Relaxed structures from a DFT study of MoF6 adsorbed on amorphous Al2O3 with 7.2 F per nm²

They can include metastable forms and reference structures, such as a clean host or a free molecule. Learned potentials proposed many of the starting structures, and made any amorphous part.

A slab (Al36F14H6MoO53), relaxed in r2SCAN+rVV10 with the first 52 atoms held:
110
Lattice="10.3634 0 0 -0.0736 10.699 0 0 0 32" pbc="T T F"
H 0.559 4.656 5
H 9.607 0.713 5.199
H 5.632 10.403 5.731
O 0.467 5.129 5.829
O 9.748 10.666 5.761
H 9.216 6.821 6.071
O 5.081 10.394 6.52
H 5.85 3.325 6.611
H 1.074 0.032 6.696
O 8.667 6.339 6.703
O 9.895 2.857 6.856
O 7.309 9.059 6.923
O 7.394 1.112 7.008
O 5.21 2.731 7.013
O 2.407 3.369 7.13
Al 9.449 4.684 7.081
Al 1.776 5.05 7.104
O 2.843 6.349 7.106
Al 8.641 10.293 7.097
O 1.708 0.529 7.281
Al 1.059 2.227 7.485
Al 5.694 1.061 7.626
O 7.882 4.029 7.639
O 9.609 8.793 7.656
Al 8.473 2.212 7.85
Al 5.698 9.097 7.78
Al 8.071 7.673 7.858
O 3.776 9.044 8.201
Al 3.864 3.176 8.336
O 0.419 4.942 8.326
O 9.387 0.712 8.424
Al 3.141 7.388 8.432
O 4.031 1.361 8.509
O 6.329 7.542 8.528
Al 2.936 10.63 8.5
O 5.972 10.427 8.972
Al 6.879 4.149 9.114
O 0.801 2.328 9.245
O 5.134 4.168 9.174
Al 10.305 8.272 9.16
O 1.593 7.613 9.329
O 9.011 7.104 9.36
O 7.605 2.534 9.503
O 2.728 4.054 9.619
Al 0.226 0.58 9.739
O 4.096 6.629 9.674
Al 0.954 4.024 9.782
O 1.936 10.629 9.955
O 7.274 5.504 10.122
Al 5.875 6.843 10.183
O 9.971 9.604 10.252
Al 4.009 4.947 10.604
Al 8.878 5.942 10.706
Al 5.892 10.094 10.681
O 10.068 4.606 10.89
Al 8.132 1.842 11.045
Al 1.99 7.238 11.042
O 9.811 1.267 11.228
O 6.343 8.379 11.208
O 7.014 0.56 11.471
O 2.485 5.628 11.531
O 5.217 5.714 11.639
O 0.308 7.434 11.653
Al 2.601 10.428 11.685
O 4.46 10.549 11.66
Al 10.077 9.139 11.903
O 2.771 8.527 11.983
O 8.052 3.24 12.114
O 2.299 1.427 12.326
O 5.219 2.49 12.3
O 8.614 5.901 12.53
O 0.902 10.18 12.59
Al 9.555 4.277 12.714
Al 0.449 1.2 12.752
Al 5.747 0.69 12.939
F 0.424 3.002 12.932
O 8.841 8.512 12.942
Al 3.617 2.325 13.05
Al 7.057 8.49 12.951
Al 6.634 3.164 13.195
Al 2.266 5.221 13.27
Al 9.973 6.959 13.347
Al 5.139 5.946 13.372
O 0.556 5.431 13.473
O 3.222 3.874 13.586
Al 2.769 8.135 13.724
O 6.604 9.995 13.686
O 6.488 7.055 13.795
O 3.476 6.516 13.856
O 9.518 1.17 14.046
O 6.176 4.645 13.994
F 4.268 1.026 14.056
O 6.818 1.681 14.079
F 1.067 7.874 14.153
Al 7.672 5.643 14.303
O 8.723 4.094 14.404
Al 7.917 0.404 14.668
F 3.444 9.285 14.67
F 9.015 6.737 14.85
Al 9.414 2.629 15.145
F 0.512 2.948 15.848
F 8.234 9.902 15.767
F 8.29 1.792 16.136
F 7.153 5.816 16.173
F 6.142 8.196 16.349
F 8.476 7.641 17.414
Mo 6.774 7.072 17.612
F 5.127 6.289 17.683
F 7.351 5.769 18.752
F 6.424 8.222 18.954

A slab (Al36F14H6MoO53), relaxed in r2SCAN+rVV10 with the first 52 atoms held:
110
Lattice="10.3634 0 0 -0.0736 10.699 0 0 0 32" pbc="T T F"
H 0.559 4.656 5
H 9.607 0.713 5.199
H 5.632 10.403 5.731
O 0.467 5.129 5.829
O 9.748 10.666 5.761
H 9.216 6.821 6.071
O 5.081 10.394 6.52
H 5.85 3.325 6.611
H 1.074 0.032 6.696
O 8.667 6.339 6.703
O 9.895 2.857 6.856
O 7.309 9.059 6.923
O 7.394 1.112 7.008
O 5.21 2.731 7.013
O 2.407 3.369 7.13
Al 9.449 4.684 7.081
Al 1.776 5.05 7.104
O 2.843 6.349 7.106
Al 8.641 10.293 7.097
O 1.708 0.529 7.281
Al 1.059 2.227 7.485
Al 5.694 1.061 7.626
O 7.882 4.029 7.639
O 9.609 8.793 7.656
Al 8.473 2.212 7.85
Al 5.698 9.097 7.78
Al 8.071 7.673 7.858
O 3.776 9.044 8.201
Al 3.864 3.176 8.336
O 0.419 4.942 8.326
O 9.387 0.712 8.424
Al 3.141 7.388 8.432
O 4.031 1.361 8.509
O 6.329 7.542 8.528
Al 2.936 10.63 8.5
O 5.972 10.427 8.972
Al 6.879 4.149 9.114
O 0.801 2.328 9.245
O 5.134 4.168 9.174
Al 10.305 8.272 9.16
O 1.593 7.613 9.329
O 9.011 7.104 9.36
O 7.605 2.534 9.503
O 2.728 4.054 9.619
Al 0.226 0.58 9.739
O 4.096 6.629 9.674
Al 0.954 4.024 9.782
O 1.936 10.629 9.955
O 7.274 5.504 10.122
Al 5.875 6.843 10.183
O 9.971 9.604 10.252
Al 4.009 4.947 10.604
Al 8.878 5.943 10.707
Al 5.893 10.093 10.682
O 10.067 4.606 10.89
Al 8.132 1.841 11.044
Al 1.989 7.239 11.043
O 9.812 1.267 11.228
O 6.342 8.377 11.21
O 7.017 0.558 11.472
O 2.482 5.627 11.529
O 5.216 5.711 11.64
O 0.307 7.434 11.656
Al 2.602 10.428 11.685
O 4.461 10.548 11.661
Al 10.075 9.138 11.903
O 2.771 8.528 11.985
O 8.053 3.238 12.114
O 2.301 1.426 12.328
O 5.225 2.485 12.307
O 8.612 5.9 12.532
O 0.901 10.179 12.589
Al 9.556 4.275 12.714
Al 0.451 1.2 12.751
Al 5.751 0.688 12.943
F 0.429 3.004 12.928
O 8.839 8.51 12.942
Al 7.054 8.487 12.956
Al 3.62 2.324 13.052
Al 6.64 3.16 13.202
Al 2.264 5.218 13.268
Al 5.134 5.94 13.373
Al 9.972 6.96 13.352
O 0.554 5.43 13.474
O 3.227 3.875 13.582
Al 2.766 8.133 13.725
O 6.601 9.992 13.689
O 6.481 7.051 13.8
O 3.471 6.515 13.851
O 9.522 1.172 14.045
O 6.176 4.642 13.997
F 4.269 1.022 14.059
O 6.823 1.676 14.085
F 1.065 7.875 14.155
Al 7.675 5.643 14.294
O 8.721 4.09 14.402
Al 7.925 0.397 14.67
F 3.443 9.269 14.688
F 9.01 6.736 14.854
Al 9.417 2.628 15.146
F 8.258 9.886 15.749
F 0.515 2.954 15.846
F 8.299 1.785 16.139
F 7.158 5.796 16.173
F 6.122 8.206 16.349
F 4.697 6.13 16.7
Mo 6.189 6.819 17.5
F 7.815 7.345 18.102
F 6.271 5.333 18.554
F 5.266 7.719 18.759

A slab (Al36F14H6MoO53), relaxed in r2SCAN+rVV10 with the first 52 atoms held:
110
Lattice="10.3634 0 0 -0.0736 10.699 0 0 0 32" pbc="T T F"
H 0.559 4.656 5
H 9.607 0.713 5.199
H 5.632 10.403 5.731
O 0.467 5.129 5.829
O 9.748 10.666 5.761
H 9.216 6.821 6.071
O 5.081 10.394 6.52
H 5.85 3.325 6.611
H 1.074 0.032 6.696
O 8.667 6.339 6.703
O 9.895 2.857 6.856
O 7.309 9.059 6.923
O 7.394 1.112 7.008
O 5.21 2.731 7.013
O 2.407 3.369 7.13
Al 9.449 4.684 7.081
Al 1.776 5.05 7.104
O 2.843 6.349 7.106
Al 8.641 10.293 7.097
O 1.708 0.529 7.281
Al 1.059 2.227 7.485
Al 5.694 1.061 7.626
O 7.882 4.029 7.639
O 9.609 8.793 7.656
Al 8.473 2.212 7.85
Al 5.698 9.097 7.78
Al 8.071 7.673 7.858
O 3.776 9.044 8.201
Al 3.864 3.176 8.336
O 0.419 4.942 8.326
O 9.387 0.712 8.424
Al 3.141 7.388 8.432
O 4.031 1.361 8.509
O 6.329 7.542 8.528
Al 2.936 10.63 8.5
O 5.972 10.427 8.972
Al 6.879 4.149 9.114
O 0.801 2.328 9.245
O 5.134 4.168 9.174
Al 10.305 8.272 9.16
O 1.593 7.613 9.329
O 9.011 7.104 9.36
O 7.605 2.534 9.503
O 2.728 4.054 9.619
Al 0.226 0.58 9.739
O 4.096 6.629 9.674
Al 0.954 4.024 9.782
O 1.936 10.629 9.955
O 7.274 5.504 10.122
Al 5.875 6.843 10.183
O 9.971 9.604 10.252
Al 4.009 4.947 10.604
Al 8.875 5.95 10.698
Al 5.903 10.086 10.685
O 10.063 4.609 10.87
Al 8.134 1.839 11.035
Al 1.982 7.245 11.043
O 9.809 1.255 11.241
O 6.351 8.364 11.214
O 7.026 0.552 11.481
O 2.48 5.635 11.519
O 5.216 5.714 11.645
O 0.305 7.449 11.658
Al 2.602 10.424 11.694
O 4.47 10.54 11.667
Al 10.078 9.141 11.907
O 2.762 8.534 11.981
O 8.05 3.237 12.092
O 2.311 1.422 12.347
O 5.243 2.458 12.319
O 8.625 5.937 12.496
O 0.889 10.192 12.605
Al 9.549 4.305 12.673
Al 0.457 1.212 12.767
Al 5.738 0.687 12.94
F 0.414 3.006 12.887
Al 7.06 8.417 12.951
O 8.846 8.547 12.982
Al 3.631 2.325 13.065
Al 6.661 3.153 13.198
Al 2.273 5.231 13.26
Al 5.147 5.919 13.389
Al 9.961 6.949 13.354
O 3.26 3.897 13.541
O 0.564 5.434 13.456
Al 2.766 8.133 13.725
O 6.622 9.954 13.656
O 3.479 6.52 13.85
O 6.492 7.023 13.857
O 6.179 4.613 13.999
F 4.29 1.028 14.075
O 9.506 1.197 14.112
O 6.856 1.671 14.106
F 1.065 7.873 14.154
O 8.771 4.105 14.328
Al 7.659 5.596 14.449
Al 7.916 0.328 14.503
F 3.433 9.324 14.623
F 9.009 6.731 14.863
Al 9.517 2.724 15.126
F 0.723 2.903 15.618
F 8.102 10.421 16.014
F 7.356 5.33 16.226
F 8.426 2.664 16.486
F 6.264 3.421 17.133
F 9.421 4.701 17.442
Mo 7.72 4.174 17.911
F 7.657 5.883 18.525
F 8.639 2.947 18.874
F 6.652 4.02 19.399

A slab (Al36F14H6MoO53), relaxed in r2SCAN+rVV10 with the first 52 atoms held:
110
Lattice="10.3634 0 0 -0.0736 10.699 0 0 0 32" pbc="T T F"
H 0.559 4.656 5
H 9.607 0.713 5.199
H 5.632 10.403 5.731
O 0.467 5.129 5.829
O 9.748 10.666 5.761
H 9.216 6.821 6.071
O 5.081 10.394 6.52
H 5.85 3.325 6.611
H 1.074 0.032 6.696
O 8.667 6.339 6.703
O 9.895 2.857 6.856
O 7.309 9.059 6.923
O 7.394 1.112 7.008
O 5.21 2.731 7.013
O 2.407 3.369 7.13
Al 9.449 4.684 7.081
Al 1.776 5.05 7.104
O 2.843 6.349 7.106
Al 8.641 10.293 7.097
O 1.708 0.529 7.281
Al 1.059 2.227 7.485
Al 5.694 1.061 7.626
O 7.882 4.029 7.639
O 9.609 8.793 7.656
Al 8.473 2.212 7.85
Al 5.698 9.097 7.78
Al 8.071 7.673 7.858
O 3.776 9.044 8.201
Al 3.864 3.176 8.336
O 0.419 4.942 8.326
O 9.387 0.712 8.424
Al 3.141 7.388 8.432
O 4.031 1.361 8.509
O 6.329 7.542 8.528
Al 2.936 10.63 8.5
O 5.972 10.427 8.972
Al 6.879 4.149 9.114
O 0.801 2.328 9.245
O 5.134 4.168 9.174
Al 10.305 8.272 9.16
O 1.593 7.613 9.329
O 9.011 7.104 9.36
O 7.605 2.534 9.503
O 2.728 4.054 9.619
Al 0.226 0.58 9.739
O 4.096 6.629 9.674
Al 0.954 4.024 9.782
O 1.936 10.629 9.955
O 7.274 5.504 10.122
Al 5.875 6.843 10.183
O 9.971 9.604 10.252
Al 4.009 4.947 10.604
Al 8.878 5.942 10.706
Al 5.892 10.094 10.682
O 10.068 4.606 10.89
Al 8.132 1.842 11.045
Al 1.99 7.238 11.042
O 9.811 1.267 11.228
O 6.343 8.379 11.208
O 7.015 0.56 11.471
O 2.485 5.628 11.531
O 5.217 5.714 11.639
O 0.307 7.434 11.653
Al 2.601 10.428 11.686
O 4.46 10.549 11.66
Al 10.077 9.139 11.903
O 2.771 8.527 11.983
O 8.052 3.24 12.114
O 2.299 1.426 12.328
O 5.22 2.489 12.302
O 8.614 5.901 12.53
O 0.902 10.179 12.59
Al 9.555 4.277 12.714
Al 0.449 1.199 12.753
Al 5.749 0.69 12.94
F 0.425 3.002 12.932
O 8.841 8.512 12.943
Al 7.057 8.49 12.951
Al 3.618 2.325 13.052
Al 6.635 3.164 13.197
Al 2.266 5.22 13.27
Al 9.973 6.958 13.347
Al 5.139 5.946 13.372
O 0.555 5.43 13.473
O 3.222 3.873 13.587
Al 2.768 8.134 13.724
O 6.605 9.995 13.686
O 6.488 7.054 13.795
O 3.476 6.516 13.857
O 9.519 1.169 14.048
O 6.175 4.645 13.995
F 4.269 1.024 14.057
O 6.819 1.68 14.081
F 1.066 7.873 14.153
Al 7.671 5.643 14.303
O 8.722 4.093 14.403
Al 7.918 0.403 14.669
F 3.439 9.285 14.673
F 9.014 6.737 14.851
Al 9.415 2.63 15.146
F 0.513 2.952 15.848
F 8.232 9.901 15.769
F 8.293 1.793 16.139
F 7.152 5.815 16.174
F 6.136 8.195 16.348
F 8.459 7.639 17.428
Mo 6.758 7.067 17.612
F 5.112 6.279 17.664
F 7.328 5.763 18.755
F 6.393 8.212 18.954

A slab (Al36F14H6MoO53), relaxed in r2SCAN+rVV10 with the first 52 atoms held:
110
Lattice="10.3634 0 0 -0.0736 10.699 0 0 0 32" pbc="T T F"
H 0.559 4.656 5
H 9.607 0.713 5.199
H 5.632 10.403 5.731
O 0.467 5.129 5.829
O 9.748 10.666 5.761
H 9.216 6.821 6.071
O 5.081 10.394 6.52
H 5.85 3.325 6.611
H 1.074 0.032 6.696
O 8.667 6.339 6.703
O 9.895 2.857 6.856
O 7.309 9.059 6.923
O 7.394 1.112 7.008
O 5.21 2.731 7.013
O 2.407 3.369 7.13
Al 9.449 4.684 7.081
Al 1.776 5.05 7.104
O 2.843 6.349 7.106
Al 8.641 10.293 7.097
O 1.708 0.529 7.281
Al 1.059 2.227 7.485
Al 5.694 1.061 7.626
O 7.882 4.029 7.639
O 9.609 8.793 7.656
Al 8.473 2.212 7.85
Al 5.698 9.097 7.78
Al 8.071 7.673 7.858
O 3.776 9.044 8.201
Al 3.864 3.176 8.336
O 0.419 4.942 8.326
O 9.387 0.712 8.424
Al 3.141 7.388 8.432
O 4.031 1.361 8.509
O 6.329 7.542 8.528
Al 2.936 10.63 8.5
O 5.972 10.427 8.972
Al 6.879 4.149 9.114
O 0.801 2.328 9.245
O 5.134 4.168 9.174
Al 10.305 8.272 9.16
O 1.593 7.613 9.329
O 9.011 7.104 9.36
O 7.605 2.534 9.503
O 2.728 4.054 9.619
Al 0.226 0.58 9.739
O 4.096 6.629 9.674
Al 0.954 4.024 9.782
O 1.936 10.629 9.955
O 7.274 5.504 10.122
Al 5.875 6.843 10.183
O 9.971 9.604 10.252
Al 4.009 4.947 10.604
Al 8.879 5.938 10.704
Al 5.924 10.068 10.666
O 10.064 4.596 10.889
Al 1.981 7.263 11.049
Al 8.137 1.843 11.06
O 9.825 1.275 11.231
O 6.342 8.371 11.223
O 7.06 0.505 11.512
O 2.466 5.644 11.514
O 5.209 5.722 11.645
O 4.49 10.567 11.603
O 0.314 7.489 11.679
Al 2.647 10.416 11.654
Al 10.076 9.19 11.925
O 2.803 8.537 11.975
O 2.396 1.478 12.214
O 8.084 3.189 12.187
O 5.309 2.489 12.318
O 8.627 5.949 12.49
O 0.962 10.23 12.537
Al 0.623 1.283 12.62
Al 9.553 4.293 12.758
Al 5.744 0.71 12.855
F 0.467 3.03 12.886
Al 3.675 2.367 13.015
Al 7.02 8.481 12.975
O 8.803 8.592 12.952
Al 6.704 3.152 13.308
Al 2.255 5.251 13.253
Al 9.934 6.977 13.342
Al 5.11 5.93 13.385
O 3.255 3.916 13.518
O 0.551 5.456 13.502
Al 2.749 8.16 13.73
O 6.333 9.9 13.774
O 3.452 6.538 13.851
O 6.451 7.057 13.858
F 4.259 1.033 14.006
F 9.882 1.075 14.001
O 6.138 4.638 14.022
F 1.043 7.909 14.136
O 6.782 1.634 14.177
O 8.716 4.227 14.378
Al 7.579 5.689 14.46
F 3.388 9.353 14.642
F 8.96 6.827 14.851
Al 6.827 0.222 15.19
F 1.644 1.143 15.562
F 0.234 2.953 15.7
F 8.455 0.018 15.828
F 0.217 9.951 15.919
Mo 10.247 1.03 16.121
Al 9.042 4.018 16.096
F 7.568 5.16 16.218
F 8.534 2.332 16.444
F 5.902 0.066 16.53
F 9.878 4.753 17.311
O 0.052 1.095 17.756

A slab (Al36F8H6O53), relaxed in r2SCAN+rVV10 with the first 52 atoms held:
103
Lattice="10.3634 0 0 -0.0736 10.699 0 0 0 28" pbc="T T F"
H 0.559 4.656 5
H 9.607 0.713 5.199
H 5.632 10.403 5.731
O 0.467 5.129 5.829
O 9.748 10.666 5.761
H 9.216 6.821 6.071
O 5.081 10.394 6.52
H 5.85 3.325 6.611
H 1.074 0.032 6.696
O 8.667 6.339 6.703
O 9.895 2.857 6.856
O 7.309 9.059 6.923
O 7.394 1.112 7.008
O 5.21 2.731 7.013
O 2.407 3.369 7.13
Al 9.449 4.684 7.081
Al 1.776 5.05 7.104
O 2.843 6.349 7.106
Al 8.641 10.293 7.097
O 1.708 0.529 7.281
Al 1.059 2.227 7.485
Al 5.694 1.061 7.626
O 7.882 4.029 7.639
O 9.609 8.793 7.656
Al 8.473 2.212 7.85
Al 5.698 9.097 7.78
Al 8.071 7.673 7.858
O 3.776 9.044 8.201
Al 3.864 3.176 8.336
O 0.419 4.942 8.326
O 9.387 0.712 8.424
Al 3.141 7.388 8.432
O 4.031 1.361 8.509
O 6.329 7.542 8.528
Al 2.936 10.63 8.5
O 5.972 10.427 8.972
Al 6.879 4.149 9.114
O 0.801 2.328 9.245
O 5.134 4.168 9.174
Al 10.305 8.272 9.16
O 1.593 7.613 9.329
O 9.011 7.104 9.36
O 7.605 2.534 9.503
O 2.728 4.054 9.619
Al 0.226 0.58 9.739
O 4.096 6.629 9.674
Al 0.954 4.024 9.782
O 1.936 10.629 9.955
O 7.274 5.504 10.122
Al 5.875 6.843 10.183
O 9.971 9.604 10.252
Al 4.009 4.947 10.604
Al 8.885 5.939 10.723
Al 5.913 10.062 10.651
O 10.066 4.582 10.906
Al 1.968 7.229 11.047
Al 8.142 1.824 11.054
O 9.825 1.278 11.2
O 6.347 8.394 11.247
O 6.982 0.554 11.473
O 2.478 5.613 11.526
O 5.21 5.734 11.634
O 4.453 10.504 11.623
O 0.293 7.442 11.663
Al 2.575 10.405 11.682
Al 10.055 9.158 11.919
O 2.789 8.497 11.969
O 8.061 3.166 12.182
O 2.365 1.393 12.395
O 8.614 5.922 12.52
O 0.95 10.154 12.535
O 5.359 2.353 12.602
Al 0.399 1.15 12.785
Al 9.568 4.246 12.774
Al 5.627 0.573 12.854
F 0.4 2.937 13.012
O 8.821 8.527 12.962
Al 7.058 8.569 13.009
Al 3.636 2.272 13.203
Al 2.268 5.203 13.263
Al 6.75 3.176 13.36
Al 5.131 6.009 13.363
Al 9.945 6.946 13.355
O 0.563 5.426 13.488
O 3.231 3.854 13.595
Al 2.733 8.121 13.713
O 6.642 10.165 13.745
O 3.454 6.507 13.846
O 9.455 0.784 13.858
O 6.154 4.705 13.943
O 6.448 7.143 13.86
F 4.322 0.921 14.151
F 1.04 7.878 14.155
O 8.708 4.242 14.369
Al 7.616 5.732 14.389
F 3.465 9.274 14.609
Al 8.003 0.476 14.69
O 7.181 2.145 14.795
F 8.963 6.809 14.883
Al 8.101 3.386 15.759
F 7.328 4.954 16.165
F 7.984 10.447 16.167
F 8.964 2.77 16.997
